Relaxed structures from a DFT study of Hg substituting for Al at the Σ7 (321)[-111] symmetric tilt grain boundary in fcc Al; one Hg atom per 0.30 nm² of boundary, pulled along its normal at 0 K with the lateral lattice held, 52-site bicrystal 4.9 Å across at its narrowest with boundaries 14 Å apart

They can include metastable forms, forms that only their symmetry keeps from distorting, and reference structures, such as a clean host or a free molecule. Many lattices were held, and may come from another functional. Learned potentials proposed many of the starting structures, and made any amorphous part.

A periodic cell (50 Al and 2 Hg atoms), relaxed in r2SCAN with the lattice held, which leaves a compressive stress of 1.7 GPa along z:
52
Lattice="4.6057 4.3083 0 -2.3029 4.3083 0 0 0 28.5962" pbc="T T T"
Hg 0.735 4.259 0.448
Al 0.818 1.526 0.826
Al 2.898 7.258 1.122
Al 3.148 4.577 1.972
Al 0.795 6.138 2.521
Al 0.791 3.298 3.052
Al -1.495 4.855 3.5
Al 3.107 6.43 4.017
Al 3.103 3.673 4.602
Al 0.802 5.188 5.114
Al 0.802 2.404 5.656
Al -1.49 3.955 6.169
Al 3.104 5.5 6.694
Al 0.812 7.039 7.218
Al 0.808 4.263 7.759
Al 0.806 1.49 8.275
Al -1.48 3.031 8.819
Al 3.107 4.569 9.346
Al 0.81 6.136 9.829
Al 0.831 3.337 10.419
Al -1.513 4.863 10.893
Al 3.12 6.415 11.463
Al 3.114 3.678 12.122
Al 0.796 5.287 12.402
Al 0.751 2.322 13.056
Al -1.391 3.966 13.538
Hg 1.561 4.361 14.745
Al 1.477 7.094 15.124
Al -0.603 1.361 15.421
Al -0.852 4.043 16.27
Al 1.5 2.481 16.819
Al 1.504 5.322 17.35
Al 3.79 3.765 17.799
Al -0.812 2.19 18.316
Al -0.808 4.947 18.901
Al 1.492 3.432 19.411
Al 1.493 6.216 19.953
Al 3.784 4.665 20.468
Al -0.809 3.12 20.993
Al 1.483 1.582 21.516
Al 1.486 4.357 22.057
Al 1.489 7.13 22.572
Al 3.774 5.589 23.117
Al -0.813 4.051 23.644
Al 1.485 2.484 24.127
Al 1.463 5.283 24.717
Al 3.806 3.757 25.191
Al -0.826 2.205 25.761
Al -0.82 4.942 26.42
Al 1.497 3.333 26.7
Al 1.542 6.298 27.354
Al 3.685 4.655 27.836

A periodic cell (50 Al and 2 Hg atoms), relaxed in r2SCAN with the lattice held, which leaves a tensile stress of 1.6 GPa along z:
52
Lattice="4.6057 4.3083 0 -2.3029 4.3083 0 0 0 29.454" pbc="T T T"
Hg 0.73 4.241 0.453
Al 0.791 1.489 0.967
Al 2.859 7.203 1.114
Al 3.133 4.534 2.058
Al 0.799 6.096 2.634
Al 0.782 3.278 3.167
Al -1.507 4.82 3.642
Al 3.101 6.392 4.169
Al 3.096 3.633 4.757
Al 0.794 5.155 5.289
Al 0.794 2.372 5.834
Al -1.502 3.918 6.37
Al 3.094 5.463 6.9
Al 0.8 7.001 7.441
Al 0.796 4.227 7.985
Al 0.79 1.456 8.515
Al -1.498 2.997 9.072
Al 3.092 4.537 9.607
Al 0.789 6.093 10.111
Al 0.803 3.303 10.699
Al -1.534 4.833 11.203
Al 3.097 6.383 11.78
Al 3.09 3.63 12.402
Al 0.781 5.221 12.754
Al 0.742 2.319 13.4
Al -1.435 3.936 13.935
Hg 1.563 4.375 15.179
Al 1.502 7.127 15.693
Al -0.567 1.413 15.844
Al -0.839 4.083 16.785
Al 1.494 2.521 17.361
Al 1.511 5.339 17.894
Al 3.8 3.797 18.368
Al -0.808 2.226 18.896
Al -0.803 4.984 19.484
Al 1.498 3.463 20.015
Al 1.499 6.245 20.56
Al 3.794 4.7 21.097
Al -0.802 3.155 21.627
Al 1.492 1.618 22.167
Al 1.496 4.391 22.712
Al 1.501 7.163 23.241
Al 3.79 5.621 23.799
Al -0.801 4.081 24.334
Al 1.502 2.525 24.837
Al 1.488 5.315 25.426
Al 3.824 3.785 25.929
Al -0.806 2.236 26.507
Al -0.799 4.989 27.129
Al 1.51 3.398 27.48
Al 1.548 6.299 28.126
Al 3.726 4.683 28.662

A periodic cell (50 Al and 2 Hg atoms), relaxed in r2SCAN with the lattice held, which leaves a tensile stress of 3.6 GPa along z:
52
Lattice="4.6057 4.3083 0 -2.3029 4.3083 0 0 0 30.3119" pbc="T T T"
Hg 0.723 4.189 0.5
Al 2.779 7.099 0.917
Al 0.787 1.439 1.087
Al 3.192 4.502 2.167
Al 0.896 6.069 2.747
Al 0.869 3.267 3.31
Al -1.428 4.811 3.798
Al 3.182 6.374 4.352
Al 3.181 3.605 4.924
Al 0.875 5.133 5.477
Al 0.878 2.349 6.028
Al -1.425 3.892 6.582
Al 3.171 5.433 7.117
Al 0.871 6.972 7.672
Al 0.869 4.199 8.219
Al 0.861 1.429 8.762
Al -1.434 2.967 9.322
Al 3.162 4.51 9.87
Al 0.851 6.056 10.395
Al 0.857 3.275 10.971
Al -1.465 4.801 11.507
Al 3.153 6.345 12.082
Al 3.156 3.583 12.674
Al 0.847 5.157 13.111
Al 0.822 2.319 13.706
Al -1.405 3.892 14.322
Hg 1.575 4.438 15.659
Al -0.482 1.528 16.071
Al 1.51 7.188 16.245
Al -0.897 4.125 17.324
Al 1.399 2.557 17.904
Al 1.426 5.36 18.468
Al 3.723 3.816 18.956
Al -0.886 2.253 19.51
Al -0.886 5.023 20.081
Al 1.42 3.494 20.633
Al 1.418 6.279 21.184
Al 3.721 4.736 21.74
Al -0.875 3.195 22.274
Al 1.425 1.656 22.829
Al 1.426 4.43 23.374
Al 1.435 7.2 23.918
Al 3.73 5.662 24.479
Al -0.865 4.119 25.027
Al 1.446 2.573 25.55
Al 1.441 5.354 26.127
Al 3.762 3.827 26.662
Al -0.855 2.283 27.238
Al -0.858 5.045 27.83
Al 1.451 3.471 28.266
Al 1.476 6.308 28.861
Al 3.703 4.734 29.478

A periodic cell (50 Al and 2 Hg atoms), relaxed in r2SCAN with the lattice held, which leaves a tensile stress of 5.3 GPa along z:
52
Lattice="4.6057 4.3083 0 -2.3029 4.3083 0 0 0 31.1698" pbc="T T T"
Hg 0.673 4.177 0.506
Al 2.677 7.035 0.871
Al 0.722 1.421 1.203
Al 3.163 4.477 2.293
Al 0.888 6.047 2.858
Al 0.855 3.261 3.459
Al -1.443 4.804 3.953
Al 3.161 6.356 4.54
Al 3.164 3.579 5.096
Al 0.857 5.115 5.665
Al 0.86 2.327 6.222
Al -1.449 3.87 6.79
Al 3.149 5.407 7.334
Al 0.844 6.949 7.901
Al 0.844 4.174 8.447
Al 0.836 1.404 9.005
Al -1.464 2.94 9.57
Al 3.135 4.482 10.131
Al 0.82 6.02 10.669
Al 0.819 3.248 11.244
Al -1.491 4.776 11.8
Al 3.117 6.31 12.372
Al 3.119 3.543 12.948
Al 0.826 5.108 13.467
Al 0.795 2.302 14.018
Al -1.459 3.857 14.657
Hg 1.63 4.455 16.091
Al -0.376 1.595 16.456
Al 1.579 7.208 16.788
Al -0.862 4.151 17.88
Al 1.413 2.583 18.443
Al 1.445 5.369 19.044
Al 3.743 3.826 19.538
Al -0.861 2.273 20.125
Al -0.865 5.05 20.681
Al 1.443 3.514 21.25
Al 1.441 6.302 21.807
Al 3.749 4.759 22.374
Al -0.849 3.223 22.92
Al 1.455 1.682 23.486
Al 1.455 4.455 24.032
Al 1.463 7.226 24.59
Al 3.764 5.689 25.155
Al -0.836 4.147 25.717
Al 1.48 2.609 26.254
Al 1.481 5.382 26.829
Al 3.79 3.854 27.385
Al -0.818 2.319 27.958
Al -0.82 5.086 28.533
Al 1.474 3.521 29.052
Al 1.504 6.327 29.604
Al 3.757 4.772 30.245

A periodic cell (50 Al and 2 Hg atoms), relaxed in r2SCAN with the lattice held, which leaves a tensile stress of 6.4 GPa along z:
52
Lattice="4.6057 4.3083 0 -2.3029 4.3083 0 0 0 32.0277" pbc="T T T"
Hg 0.648 3.928 0.537
Al 2.578 6.745 0.993
Al 0.56 1.076 1.339
Al 3.009 4.19 2.505
Al 0.709 5.742 2.98
Al 0.672 2.956 3.598
Al -1.596 4.503 4.153
Al 2.988 6.046 4.73
Al 2.988 3.258 5.275
Al 0.691 4.804 5.855
Al 0.686 2.019 6.416
Al -1.624 3.558 6.994
Al 2.979 5.089 7.543
Al 0.673 6.631 8.124
Al 0.673 3.859 8.664
Al 0.668 1.088 9.23
Al 2.968 6.926 9.803
Al 2.967 4.155 10.376
Al 0.647 5.692 10.934
Al 0.636 2.934 11.486
Al -1.649 4.473 12.054
Al 2.938 5.983 12.617
Al 2.919 3.217 13.184
Al 0.691 4.808 13.877
Al 0.605 1.994 14.299
Al -1.673 3.509 14.822
Hg 1.662 4.7 16.549
Al -0.267 1.883 17.007
Al 1.751 7.552 17.354
Al -0.699 4.439 18.52
Al 1.599 2.887 18.995
Al 1.636 5.673 19.613
Al 3.905 4.126 20.167
Al -0.679 2.583 20.746
Al -0.68 5.371 21.29
Al 1.617 3.825 21.87
Al 1.622 6.61 22.43
Al 3.932 5.071 23.009
Al -0.671 3.54 23.558
Al 1.635 1.998 24.139
Al 1.636 4.771 24.678
Al 1.64 7.541 25.244
Al -0.659 1.703 25.818
Al -0.659 4.473 26.39
Al 1.661 2.936 26.949
Al 1.672 5.695 27.5
Al 3.958 4.155 28.068
Al -0.629 2.646 28.632
Al -0.61 5.411 29.198
Al 1.617 3.821 29.893
Al 1.704 6.635 30.314
Al 3.982 5.12 30.836

A periodic cell (50 Al and 2 Hg atoms), relaxed in r2SCAN with the lattice held, which leaves a tensile stress of 5.8 GPa along z:
52
Lattice="4.6057 4.3083 0 -2.3029 4.3083 0 0 0 32.8856" pbc="T T T"
Hg 0.256 6.011 0.09
Al -0.014 0.924 1.53
Al 2.328 6.783 2.107
Al 2.358 4.047 2.835
Al 0.03 5.561 3.162
Al 0.042 2.8 3.758
Al -2.237 4.344 4.396
Al 2.34 5.901 4.957
Al 2.333 3.099 5.52
Al 0.038 4.652 6.042
Al 0.022 1.876 6.6
Al 2.331 7.72 7.201
Al 2.326 4.939 7.753
Al 0.019 6.477 8.306
Al 0.015 3.707 8.857
Al 0.01 0.926 9.409
Al 2.319 6.77 10.011
Al 2.303 3.993 10.569
Al 0.008 5.546 11.091
Al 0 2.744 11.654
Al 4.578 4.302 12.215
Al 2.3 5.845 12.855
Al 2.309 3.084 13.443
Al -0.018 4.598 13.777
Al 0.014 1.865 14.512
Al 2.349 7.72 15.076
Hg 2.047 2.623 16.533
Al 2.319 7.707 17.973
Al -0.024 1.848 18.551
Al -0.054 4.582 19.279
Al 2.275 3.069 19.604
Al 2.262 5.829 20.201
Al 4.541 4.285 20.839
Al -0.036 2.728 21.401
Al -0.029 5.531 21.964
Al 2.266 3.977 22.485
Al 2.282 6.753 23.043
Al -0.027 0.91 23.644
Al -0.021 3.69 24.197
Al 2.285 2.152 24.749
Al 2.289 4.922 25.3
Al 2.294 7.703 25.852
Al -0.015 1.859 26.454
Al 0.001 4.636 27.011
Al 2.296 3.082 27.534
Al 2.304 5.885 28.097
Al -2.274 4.326 28.658
Al 0.005 2.784 29.297
Al -0.004 5.546 29.885
Al 2.322 4.031 30.22
Al 2.29 6.765 30.955
Al -0.044 0.91 31.518

A periodic cell (50 Al and 2 Hg atoms), relaxed in r2SCAN with the lattice held, which leaves a tensile stress of 7.0 GPa along z:
52
Lattice="4.6057 4.3083 0 -2.3029 4.3083 0 0 0 32.4566" pbc="T T T"
Hg 0.643 3.933 0.509
Al 2.537 6.678 1.003
Al 0.519 1.036 1.377
Al 2.988 4.155 2.585
Al 0.68 5.699 3.041
Al 0.652 2.92 3.674
Al -1.617 4.468 4.234
Al 2.964 6.007 4.823
Al 2.965 3.215 5.367
Al 0.668 4.764 5.954
Al 0.661 1.978 6.515
Al -1.648 3.518 7.1
Al 2.955 5.049 7.654
Al 0.648 6.59 8.24
Al 0.647 3.817 8.782
Al 0.643 1.046 9.355
Al 2.942 6.884 9.933
Al 2.942 4.114 10.51
Al 0.623 5.65 11.073
Al 0.609 2.889 11.624
Al -1.675 4.431 12.201
Al 2.912 5.942 12.77
Al 2.889 3.175 13.332
Al 0.666 4.768 14.043
Al 0.576 1.951 14.468
Al -1.713 3.459 14.991
Hg 1.667 4.69 16.741
Al -0.227 1.945 17.226
Al 1.792 7.588 17.604
Al -0.679 4.474 18.811
Al 1.628 2.929 19.268
Al 1.656 5.709 19.905
Al 3.926 4.161 20.461
Al -0.655 2.623 21.05
Al -0.657 5.414 21.596
Al 1.642 3.866 22.183
Al 1.648 6.653 22.742
Al 3.957 5.113 23.328
Al -0.645 3.581 23.88
Al 1.662 2.04 24.468
Al 1.662 4.814 25.009
Al 1.667 7.585 25.583
Al -0.632 1.747 26.16
Al -0.632 4.518 26.737
Al 1.687 2.983 27.301
Al 1.701 5.743 27.851
Al 3.984 4.202 28.43
Al -0.602 2.692 28.997
Al -0.578 5.46 29.558
Al 1.645 3.866 30.273
Al 1.735 6.684 30.698
Al 4.025 5.179 31.218

A periodic cell (50 Al and 2 Hg atoms), relaxed in r2SCAN with the lattice held, which leaves a tensile stress of 7.3 GPa along z:
52
Lattice="4.6057 4.3083 0 -2.3029 4.3083 0 0 0 32.6711" pbc="T T T"
Hg 0.642 3.929 0.494
Al 2.527 6.646 1.004
Al 0.503 1.006 1.393
Al 2.978 4.129 2.618
Al 0.669 5.669 3.065
Al 0.644 2.891 3.71
Al -1.626 4.439 4.271
Al 2.954 5.975 4.865
Al 2.955 3.183 5.408
Al 0.658 4.731 6.001
Al 0.649 1.946 6.559
Al -1.659 3.485 7.149
Al 2.944 5.017 7.705
Al 0.636 6.557 8.292
Al 0.636 3.783 8.836
Al 0.632 1.013 9.413
Al 2.93 6.85 9.993
Al 2.93 4.08 10.573
Al 0.611 5.615 11.137
Al 0.596 2.854 11.689
Al -1.687 4.396 12.271
Al 2.9 5.908 12.842
Al 2.874 3.139 13.401
Al 0.653 4.734 14.123
Al 0.561 1.915 14.551
Al -1.732 3.417 15.073
Hg 1.671 4.683 16.826
Al -0.215 1.974 17.34
Al 1.81 7.613 17.729
Al -0.666 4.492 18.954
Al 1.644 2.952 19.4
Al 1.669 5.73 20.045
Al 3.938 4.182 20.607
Al -0.641 2.645 21.201
Al -0.643 5.438 21.744
Al 1.655 3.889 22.336
Al 1.663 6.675 22.895
Al 3.972 5.135 23.484
Al -0.632 3.604 24.04
Al 1.676 2.063 24.628
Al 1.677 4.837 25.172
Al 1.68 7.607 25.748
Al -0.617 1.77 26.329
Al -0.618 4.541 26.909
Al 1.701 3.005 27.473
Al 1.717 5.766 28.024
Al 3.999 4.224 28.607
Al -0.588 2.712 29.178
Al -0.562 5.481 29.736
Al 1.658 3.886 30.461
Al 1.751 6.704 30.886
Al 4.044 5.202 31.409

A periodic cell (50 Al and 2 Hg atoms), relaxed in PBEsol with the lattice held, which leaves a compressive stress of 0.9 GPa along z:
52
Lattice="4.6375 4.338 0 -2.3188 4.338 0 0 0 28.7938" pbc="T T T"
Hg 0.839 4.26 0.505
Al 0.925 1.522 0.737
Al 2.978 7.293 0.978
Al 3.29 4.626 1.98
Al 0.911 6.205 2.508
Al 0.907 3.317 3.075
Al -1.386 4.901 3.495
Al 3.235 6.493 4.026
Al 3.237 3.713 4.625
Al 0.917 5.236 5.139
Al 0.918 2.428 5.697
Al -1.388 3.994 6.21
Al 3.234 5.55 6.735
Al 0.931 7.099 7.266
Al 0.926 4.304 7.814
Al 0.923 1.512 8.337
Al -1.373 3.063 8.885
Al 3.241 4.614 9.412
Al 0.928 6.194 9.901
Al 0.951 3.37 10.506
Al -1.41 4.898 10.983
Al 3.256 6.462 11.562
Al 3.231 3.73 12.23
Al 0.911 5.349 12.496
Al 0.875 2.334 13.172
Al -1.329 3.967 13.644
Hg 1.481 4.412 14.899
Al 1.394 7.15 15.136
Al -0.661 1.38 15.384
Al -0.969 4.049 16.378
Al 1.409 2.47 16.905
Al 1.413 5.356 17.471
Al 3.706 3.773 17.892
Al -0.916 2.182 18.422
Al -0.918 4.962 19.023
Al 1.401 3.439 19.535
Al 1.4 6.247 20.093
Al 3.706 4.681 20.606
Al -0.916 3.124 21.132
Al 1.387 1.576 21.663
Al 1.391 4.37 22.211
Al 1.394 7.162 22.733
Al 3.69 5.611 23.282
Al -0.925 4.06 23.808
Al 1.389 2.481 24.297
Al 1.365 5.304 24.901
Al 3.725 3.776 25.379
Al -0.941 2.213 25.959
Al -0.917 4.945 26.625
Al 1.404 3.326 26.893
Al 1.438 6.337 27.567
Al 3.645 4.706 28.039

A periodic cell (50 Al and 2 Hg atoms), relaxed in PBEsol with the lattice held, which leaves a tensile stress of 2.0 GPa along z:
52
Lattice="4.6375 4.338 0 -2.3188 4.338 0 0 0 29.6576" pbc="T T T"
Hg 0.899 4.225 0.619
Al 0.973 1.485 0.702
Al 2.961 7.235 0.722
Al 3.452 4.657 2.068
Al 1.115 6.231 2.613
Al 1.099 3.336 3.208
Al -1.203 4.929 3.612
Al 3.419 6.514 4.199
Al 3.43 3.733 4.792
Al 1.098 5.256 5.32
Al 1.106 2.447 5.895
Al -1.209 4.01 6.425
Al 3.412 5.565 6.959
Al 1.109 7.113 7.513
Al 1.104 4.321 8.059
Al 1.098 1.53 8.6
Al -1.203 3.08 9.16
Al 3.416 4.633 9.695
Al 1.098 6.199 10.217
Al 1.111 3.387 10.802
Al -1.231 4.912 11.325
Al 3.424 6.471 11.913
Al 3.409 3.718 12.528
Al 1.099 5.318 12.895
Al 1.08 2.405 13.516
Al -1.227 3.984 14.059
Al -0.656 1.445 15.538
Hg 1.405 4.457 15.451
Al 1.33 7.196 15.521
Al -1.153 4.019 16.895
Al 1.183 2.445 17.44
Al 1.2 5.342 18.038
Al 3.502 3.748 18.439
Al -1.119 2.164 19.029
Al -1.13 4.945 19.619
Al 1.203 3.421 20.149
Al 1.195 6.231 20.724
Al 3.511 4.668 21.253
Al -1.109 3.114 21.787
Al 1.194 1.565 22.342
Al 1.2 4.358 22.888
Al 1.207 7.149 23.429
Al 3.509 5.6 23.989
Al -1.11 4.047 24.524
Al 1.209 2.481 25.046
Al 1.196 5.294 25.631
Al 3.539 3.77 26.154
Al -1.115 2.21 26.742
Al -1.099 4.963 27.359
Al 1.211 3.363 27.724
Al 1.232 6.279 28.346
Al 3.537 4.698 28.889

A periodic cell (50 Al and 2 Hg atoms), relaxed in PBEsol with the lattice held, which leaves a tensile stress of 4.2 GPa along z:
52
Lattice="4.6375 4.338 0 -2.3188 4.338 0 0 0 30.5214" pbc="T T T"
Hg 0.852 4.237 0.55
Al 2.911 7.208 0.849
Al 0.933 1.492 0.93
Al 3.349 4.613 2.14
Al 1.022 6.184 2.72
Al 0.99 3.334 3.288
Al -1.316 4.904 3.759
Al 3.315 6.479 4.344
Al 3.315 3.692 4.931
Al 0.986 5.222 5.486
Al 0.99 2.415 6.053
Al -1.331 3.97 6.614
Al 3.293 5.522 7.158
Al 0.978 7.07 7.723
Al 0.974 4.277 8.28
Al 0.965 1.485 8.83
Al -1.343 3.034 9.402
Al 3.276 4.587 9.956
Al 0.95 6.145 10.49
Al 0.961 3.336 11.086
Al -1.388 4.863 11.618
Al 3.264 6.422 12.21
Al 3.257 3.657 12.85
Al 0.932 5.245 13.236
Al 0.905 2.345 13.863
Al -1.361 3.921 14.459
Hg 1.456 4.437 15.808
Al -0.604 1.464 16.113
Al 1.375 7.182 16.197
Al -1.039 4.062 17.401
Al 1.286 2.49 17.981
Al 1.318 5.339 18.55
Al 3.625 3.771 19.022
Al -1.008 2.196 19.607
Al -1.007 4.983 20.193
Al 1.321 3.452 20.748
Al 1.317 6.26 21.314
Al 3.638 4.705 21.876
Al -0.986 3.153 22.421
Al 1.329 1.605 22.984
Al 1.333 4.397 23.541
Al 1.341 7.187 24.091
Al 3.651 5.639 24.664
Al -0.97 4.087 25.217
Al 1.357 2.528 25.752
Al 1.345 5.337 26.347
Al 3.693 3.811 26.88
Al -0.959 2.251 27.471
Al -0.951 5.016 28.112
Al 1.373 3.427 28.499
Al 1.4 6.327 29.123
Al 3.667 4.751 29.719

A periodic cell (50 Al and 2 Hg atoms), relaxed in PBEsol with the lattice held, which leaves a tensile stress of 5.7 GPa along z:
52
Lattice="4.6375 4.338 0 -2.3188 4.338 0 0 0 31.3852" pbc="T T T"
Hg 0.785 4.249 0.514
Al 2.831 7.175 0.881
Al 0.869 1.499 1.089
Al 3.275 4.586 2.218
Al 0.975 6.162 2.823
Al 0.93 3.338 3.402
Al -1.383 4.889 3.896
Al 3.254 6.457 4.502
Al 3.251 3.665 5.081
Al 0.922 5.201 5.659
Al 0.925 2.39 6.224
Al -1.4 3.942 6.81
Al 3.228 5.49 7.363
Al 0.905 7.038 7.942
Al 0.905 4.245 8.501
Al 0.896 1.454 9.071
Al -1.418 3.002 9.649
Al 3.204 4.552 10.221
Al 0.874 6.104 10.77
Al 0.878 3.302 11.37
Al -1.461 4.831 11.916
Al 3.185 6.384 12.514
Al 3.181 3.608 13.138
Al 0.858 5.183 13.598
Al 0.828 2.314 14.2
Al -1.439 3.878 14.834
Hg 1.522 4.417 16.209
Al -0.525 1.491 16.575
Al 1.44 7.167 16.783
Al -0.967 4.082 17.912
Al 1.334 2.506 18.515
Al 1.379 5.33 19.097
Al 3.691 3.778 19.59
Al -0.945 2.21 20.195
Al -0.942 5.001 20.773
Al 1.385 3.465 21.351
Al 1.383 6.276 21.919
Al 3.707 4.724 22.5
Al -0.92 3.177 23.058
Al 1.401 1.628 23.632
Al 1.403 4.422 24.194
Al 1.411 7.212 24.764
Al 3.727 5.665 25.341
Al -0.897 4.115 25.914
Al 1.433 2.563 26.462
Al 1.428 5.366 27.061
Al 3.768 3.837 27.61
Al -0.877 2.283 28.204
Al -0.874 5.058 28.833
Al 1.45 3.483 29.289
Al 1.48 6.353 29.89
Al 3.745 4.789 30.528

A periodic cell (50 Al and 2 Hg atoms), relaxed in PBEsol with the lattice held, which leaves a tensile stress of 6.9 GPa along z:
52
Lattice="4.6375 4.338 0 -2.3188 4.338 0 0 0 32.249" pbc="T T T"
Hg 0.724 4.263 0.481
Al 2.747 7.135 0.913
Al 0.789 1.498 1.217
Al 3.198 4.565 2.325
Al 0.906 6.139 2.92
Al 0.858 3.335 3.534
Al -1.457 4.878 4.035
Al 3.176 6.437 4.664
Al 3.175 3.64 5.237
Al 0.846 5.18 5.838
Al 0.844 2.368 6.401
Al -1.484 3.917 7.004
Al 3.147 5.463 7.572
Al 0.821 7.012 8.163
Al 0.82 4.218 8.726
Al 0.81 1.427 9.315
Al -1.508 2.972 9.9
Al 3.115 4.519 10.488
Al 0.783 6.067 11.051
Al 0.784 3.271 11.656
Al -1.55 4.799 12.214
Al 3.084 6.341 12.81
Al 3.084 3.558 13.434
Al 0.774 5.129 13.967
Al 0.733 2.281 14.53
Al -1.548 3.832 15.177
Hg 1.593 4.406 16.606
Al -0.43 1.535 17.037
Al 1.527 7.17 17.341
Al -0.884 4.104 18.451
Al 1.409 2.53 19.044
Al 1.457 5.334 19.659
Al 3.771 3.79 20.159
Al -0.862 2.231 20.791
Al -0.86 5.028 21.36
Al 1.468 3.488 21.963
Al 1.47 6.3 22.528
Al 3.799 4.75 23.129
Al -0.833 3.205 23.697
Al 1.493 1.656 24.288
Al 1.495 4.45 24.851
Al 1.504 7.24 25.44
Al 3.822 5.695 26.025
Al -0.801 4.148 26.611
Al 1.531 2.6 27.176
Al 1.531 5.397 27.783
Al 3.865 3.87 28.34
Al -0.77 2.328 28.936
Al -0.77 5.112 29.558
Al 1.541 3.54 30.091
Al 1.581 6.387 30.656
Al 3.863 4.836 31.302

A periodic cell (50 Al and 2 Hg atoms), relaxed in PBEsol with the lattice held, which leaves a tensile stress of 7.8 GPa along z:
52
Lattice="4.6375 4.338 0 -2.3188 4.338 0 0 0 33.1128" pbc="T T T"
Hg 0.684 4.229 0.453
Al 2.631 7.058 0.978
Al 0.634 1.397 1.345
Al 3.063 4.481 2.504
Al 0.752 6.038 3.011
Al 0.71 3.242 3.68
Al -1.588 4.784 4.207
Al 3.026 6.332 4.836
Al 3.027 3.524 5.402
Al 0.703 5.072 6.026
Al 0.692 2.261 6.583
Al -1.636 3.809 7.202
Al 2.998 5.352 7.776
Al 0.667 6.902 8.387
Al 0.667 4.104 8.944
Al 0.658 1.313 9.55
Al 2.974 7.193 10.145
Al 2.962 4.4 10.75
Al 0.626 5.943 11.318
Al 0.614 3.154 11.919
Al -1.701 4.69 12.502
Al 2.921 6.212 13.09
Al 2.907 3.419 13.686
Al 0.635 5.004 14.341
Al 0.566 2.182 14.853
Al -1.758 3.72 15.432
Hg 1.633 4.432 17.01
Al -0.314 1.602 17.535
Al 1.683 7.265 17.901
Al -0.746 4.18 19.059
Al 1.565 2.623 19.568
Al 1.607 5.419 20.236
Al 3.905 3.877 20.763
Al -0.709 2.329 21.392
Al -0.71 5.137 21.958
Al 1.613 3.589 22.582
Al 1.624 6.401 23.14
Al 3.953 4.853 23.757
Al -0.682 3.31 24.332
Al 1.649 1.761 24.943
Al 1.65 4.559 25.5
Al 1.659 7.351 26.106
Al -0.658 1.471 26.702
Al -0.645 4.265 27.305
Al 1.691 2.72 27.874
Al 1.702 5.511 28.475
Al 4.017 3.974 29.058
Al -0.604 2.453 29.645
Al -0.59 5.246 30.243
Al 1.682 3.66 30.898
Al 1.751 6.483 31.409
Al 4.075 4.945 31.987

A periodic cell (50 Al and 2 Hg atoms), relaxed in PBEsol with the lattice held, which leaves a tensile stress of 8.4 GPa along z:
52
Lattice="4.6375 4.338 0 -2.3188 4.338 0 0 0 33.9767" pbc="T T T"
Hg 0.713 3.94 0.498
Al 2.619 6.631 1.088
Al 0.552 0.92 1.453
Al 2.993 4.084 2.693
Al 0.656 5.63 3.147
Al 0.59 2.818 3.755
Al -1.669 4.375 4.415
Al 2.927 5.915 5.022
Al 2.91 3.095 5.565
Al 0.605 4.647 6.212
Al 0.586 1.843 6.772
Al -1.746 3.387 7.395
Al 2.895 4.928 7.98
Al 0.554 6.475 8.594
Al 0.554 3.679 9.165
Al 0.548 0.888 9.788
Al 2.85 6.759 10.379
Al 2.853 3.968 11.007
Al 0.514 5.503 11.581
Al 0.483 2.715 12.144
Al -1.798 4.268 12.777
Al 2.799 5.789 13.369
Al 2.756 2.997 13.916
Al 0.573 4.636 14.812
Al 0.427 1.765 15.135
Al 2.739 7.598 15.689
Hg 1.6 4.716 17.482
Al -0.303 2.034 18.072
Al 1.763 7.742 18.441
Al -0.68 4.58 19.684
Al 1.657 3.034 20.136
Al 1.722 5.847 20.746
Al 3.981 4.289 21.406
Al -0.614 2.749 22.013
Al -0.597 5.569 22.555
Al 1.707 4.016 23.203
Al 1.727 6.822 23.762
Al 4.059 5.278 24.386
Al -0.583 3.737 24.972
Al 1.758 2.189 25.585
Al 1.758 4.985 26.155
Al 1.763 7.776 26.78
Al -0.537 1.906 27.37
Al -0.54 4.696 27.998
Al 1.798 3.162 28.574
Al 1.829 5.95 29.135
Al 4.111 4.396 29.767
Al -0.486 2.875 30.36
Al -0.443 5.668 30.907
Al 1.739 4.028 31.808
Al 1.886 6.899 32.126
Al -0.425 1.068 32.68

A periodic cell (50 Al and 2 Hg atoms), relaxed in PBEsol with the lattice held, which leaves a tensile stress of 8.6 GPa along z:
52
Lattice="4.6375 4.338 0 -2.3188 4.338 0 0 0 34.4086" pbc="T T T"
Hg 0.687 3.983 0.522
Al 2.602 6.602 1.066
Al 0.532 0.917 1.476
Al 3.014 4.073 2.771
Al 0.665 5.612 3.188
Al 0.611 2.802 3.82
Al -1.646 4.364 4.496
Al 2.937 5.898 5.105
Al 2.923 3.075 5.651
Al 0.621 4.627 6.311
Al 0.598 1.819 6.861
Al -1.732 3.363 7.492
Al 2.911 4.903 8.086
Al 0.562 6.451 8.701
Al 0.564 3.655 9.275
Al 0.557 0.864 9.911
Al 2.857 6.732 10.495
Al 2.862 3.94 11.14
Al 0.525 5.472 11.705
Al 0.49 2.678 12.272
Al -1.787 4.232 12.916
Al 2.797 5.756 13.52
Al 2.759 2.961 14.061
Al 0.619 4.629 15.077
Al 0.434 1.738 15.268
Al 2.75 7.571 15.867
Hg 1.626 4.689 17.734
Al -0.286 2.067 18.27
Al 1.781 7.749 18.679
Al -0.701 4.595 19.973
Al 1.648 3.055 20.395
Al 1.702 5.866 21.023
Al 3.96 4.304 21.701
Al -0.624 2.77 22.309
Al -0.611 5.593 22.857
Al 1.692 4.042 23.514
Al 1.715 6.849 24.065
Al 4.045 5.304 24.697
Al -0.597 3.765 25.289
Al 1.75 2.219 25.904
Al 1.747 5.015 26.479
Al 1.756 7.808 27.111
Al -0.544 1.939 27.699
Al -0.55 4.729 28.345
Al 1.79 3.197 28.908
Al 1.824 5.99 29.474
Al 4.1 4.435 30.122
Al -0.483 2.912 30.72
Al -0.445 5.707 31.264
Al 1.697 4.041 32.272
Al 1.882 6.932 32.473
Al -0.436 1.099 33.071
